Relaxed structures: Mg on Ga2AsP(001)

The contact is strained to fit the semiconductor's face, in one or more orientations, and the learned potential PET-MAD chose the terminations. DFT then relaxed each cell, with the semiconductor's middle held.

A periodic cell with two interfaces (As16Ga27Mg27P15), relaxed in r2SCAN:
85
Lattice="3.9304 3.9307 0 -7.8608 3.9307 0 1.6742 -1.2315 40.1844" pbc="T T T"
As -3.93 1.965 1.39
As 0 1.965 1.39
As -3.93 5.896 1.39
Ga -1.965 1.965 2.83
Ga 1.965 1.965 2.83
Ga -1.965 5.896 2.83
P -5.896 3.931 4.172
P -1.965 3.931 4.172
P 1.965 3.931 4.172
Ga 0 0 5.513
Ga -3.93 3.931 5.513
Ga 0 3.931 5.513
As 0.035 1.96 6.945
As -3.964 5.896 6.934
As -3.934 1.965 6.97
Ga -1.917 1.935 8.371
Ga 1.979 1.95 8.438
Ga -2.029 5.893 8.37
P -1.945 3.921 9.71
P -5.944 3.894 9.769
P 1.998 3.923 9.808
Ga -3.92 3.284 10.888
Ga 0.002 4.651 10.907
Ga 0.006 0.798 11.049
Mg 1.874 2.014 12.894
Mg -1.784 2.086 12.923
Mg -1.968 5.942 12.884
As -3.938 4.033 13.28
As 0.08 4.061 13.428
As 0.024 -0.12 13.657
Mg -4.112 2.358 15.418
Mg 2.013 3.997 15.516
Mg -3.564 5.63 15.533
Mg -1.124 3.283 15.687
Mg 1.283 0.819 15.764
Mg -2.455 1.838 18.098
Mg -4.731 4.225 18.098
Mg -1.653 5.103 18.059
Mg 0.659 2.683 18.164
Mg 3.821 3.449 18.183
Mg 2.407 2.118 20.62
Mg -6.141 2.926 20.643
Mg -2.97 3.66 20.615
Mg -0.676 1.271 20.686
Mg 0.134 4.446 20.705
Mg -3.768 5.563 22.994
Mg 1.141 0.748 23.279
Mg -4.524 2.276 23.276
Mg -1.222 2.789 23.279
Mg 1.913 3.793 23.384
As -2.211 4.616 24.766
Mg -4.78 4.663 25.883
Mg -0.332 0.733 26.017
Mg 0.281 4.624 25.959
Mg -2.266 4.652 27.362
P 3.669 2.65 27.566
P -4.222 2.697 27.584
P -0.334 2.718 27.599
Ga 1.675 2.687 28.889
Ga -6.186 2.845 29.037
Ga -2.268 2.546 29.058
As -2.257 4.665 30.407
As 1.668 0.812 30.476
As 1.676 4.567 30.477
Ga -0.293 0.73 31.908
Ga -4.206 4.666 31.875
Ga -0.308 4.656 31.877
P -4.221 2.697 33.221
P -0.299 2.7 33.237
P 3.645 2.691 33.237
Ga -2.256 2.699 34.575
Ga 1.674 2.699 34.575
Ga -2.256 6.63 34.575
As 1.674 0.734 36.013
As -2.256 4.665 36.013
As 1.674 4.665 36.013
Ga -0.291 0.734 37.453
Ga -4.221 4.665 37.453
Ga -0.291 4.665 37.453
P -4.221 2.699 38.795
P -0.291 2.699 38.795
P 3.639 2.699 38.795
Ga -6.187 2.699 40.136
Ga -2.256 2.699 40.136
Ga 1.674 2.699 40.136

A periodic cell with two interfaces (As26Ga45Mg58P27), relaxed in r2SCAN:
156
Lattice="3.9304 3.9307 0 -11.7912 7.8615 0 -4.2304 3.8969 44.2167" pbc="T T T"
As 0 1.965 1.39
As -7.861 5.896 1.39
As -3.93 5.896 1.39
As 0 5.896 1.39
As -7.861 9.827 1.39
Ga -1.965 1.965 2.83
Ga -5.896 5.896 2.83
Ga -1.965 5.896 2.83
Ga -9.826 9.827 2.83
Ga -5.896 9.827 2.83
P -1.965 3.931 4.172
P 1.965 3.931 4.172
P -9.826 7.861 4.172
P -5.896 7.862 4.172
P -1.965 7.861 4.172
Ga -3.93 3.931 5.513
Ga 0 3.931 5.513
Ga -7.861 7.862 5.513
Ga -3.93 7.862 5.513
Ga -7.861 11.792 5.513
As -7.848 5.891 6.945
As -0.01 1.967 6.952
As -3.916 5.899 6.957
As 0.013 5.907 6.97
As -7.883 9.818 6.952
Ga -5.899 9.797 8.35
Ga -1.949 1.998 8.429
Ga -5.882 5.888 8.388
Ga -1.954 5.917 8.413
Ga -9.854 9.814 8.406
P 1.952 3.928 9.73
P -9.853 7.79 9.705
P -5.899 7.853 9.728
P -1.936 3.984 9.775
P -1.95 7.895 9.772
Ga -7.895 7.833 11.027
Ga -3.896 3.999 11.124
Ga -3.937 7.934 11.08
Ga -7.897 11.682 11.064
Ga 0.037 3.993 11.154
As -11.699 9.752 12.419
As 0.072 6.038 12.636
As -7.954 5.942 12.736
As -3.99 6.023 12.655
As -7.97 9.613 12.693
Mg -5.939 7.925 13.524
Mg -10.114 7.431 13.554
Mg -5.886 4.628 13.807
Mg -1.936 5.501 14.136
Mg -1.745 1.947 14.159
Mg -10.077 10.452 14.318
P -0.522 3.836 15.419
P -8.137 11.855 15.406
Mg -3.999 9.472 16.193
Mg -4.756 6.387 16.415
Mg -6.984 8.524 16.635
Mg -1.789 7.386 16.784
Mg -9.98 7.673 16.95
Mg -2.582 4.227 16.994
Mg -12.207 9.83 17.148
Mg 0.426 5.166 17.28
Mg -9.093 10.638 17.379
Mg -6.688 6.627 19.209
Mg -3.657 7.588 19.29
Mg -4.462 4.537 19.431
Mg -5.845 9.711 19.396
Mg -1.433 5.455 19.627
Mg -2.214 2.408 19.66
Mg -8.822 8.795 19.684
Mg -10.978 11.119 19.728
Mg -7.905 11.967 19.792
Mg -4.877 6.386 21.942
Mg -1.839 7.265 22.04
Mg -3.988 9.445 21.98
Mg -2.697 4.195 22.111
Mg 0.363 5.046 22.19
Mg -7.026 8.54 22.165
Mg -10.095 7.63 22.279
Mg -12.297 9.837 22.273
Mg -9.243 10.679 22.277
Mg -4.469 4.659 24.541
Mg -3.639 7.68 24.598
Mg -2.318 2.421 24.731
Mg -1.405 5.525 24.659
Mg -6.708 6.731 24.711
Mg -5.846 9.777 24.792
Mg -11.062 11.122 24.811
Mg -8 11.977 24.839
Mg -8.863 8.907 24.852
Mg -2.51 4.255 27.141
Mg -1.833 7.35 27.061
Mg -4.851 6.481 27.22
Mg -11.428 12.966 27.302
Mg -10.194 7.642 27.412
Mg -4.102 9.443 27.375
Mg -12.342 9.808 27.36
Mg -9.307 10.694 27.406
Mg -7.163 8.489 27.507
As -4.315 4.509 28.928
Mg -12.006 11.412 29.882
Mg -8.097 12.238 29.921
Mg -2.371 5.922 30.135
Mg -5.85 9.777 30.092
Mg -10.723 14.026 30.077
Mg -6.231 5.844 30.187
Mg -9.322 9.599 30.285
P -6.227 7.852 31.613
P -10.081 11.799 31.564
P -2.148 3.957 31.703
P -10.156 7.755 31.681
P -2.369 7.825 31.693
Ga -4.285 3.921 32.958
Ga -8.116 7.803 33.013
Ga -4.29 7.809 33.017
Ga -12.05 11.757 33.087
Ga -8.156 11.755 33.081
As -4.252 5.849 34.467
As -12.072 9.79 34.501
As -8.172 9.767 34.474
As -4.243 9.779 34.473
As -12.063 13.76 34.456
Ga -6.205 5.847 35.911
Ga -2.269 5.863 35.883
Ga -10.113 9.781 35.938
Ga -6.191 9.796 35.912
Ga -10.129 13.742 35.922
P -10.128 7.82 37.273
P -6.199 7.824 37.257
P -2.268 7.817 37.26
P -14.051 11.772 37.261
P -10.124 11.763 37.259
Ga -4.23 3.897 38.607
Ga -8.161 7.828 38.607
Ga -4.23 7.828 38.607
Ga -12.091 11.758 38.607
Ga -8.161 11.758 38.607
As -4.23 5.862 40.046
As -12.091 9.793 40.046
As -8.161 9.793 40.046
As -4.23 9.793 40.046
As -12.091 13.724 40.046
Ga -6.196 5.862 41.485
Ga -2.265 5.862 41.485
Ga -10.126 9.793 41.485
Ga -6.196 9.793 41.485
Ga -10.126 13.724 41.485
P -10.126 7.828 42.827
P -6.196 7.828 42.827
P -2.265 7.828 42.827
P -14.056 11.758 42.827
P -10.126 11.758 42.827
Ga -4.23 3.897 44.168
Ga -8.161 7.828 44.168
Ga -4.23 7.828 44.168
Ga -12.091 11.758 44.168
Ga -8.161 11.758 44.168
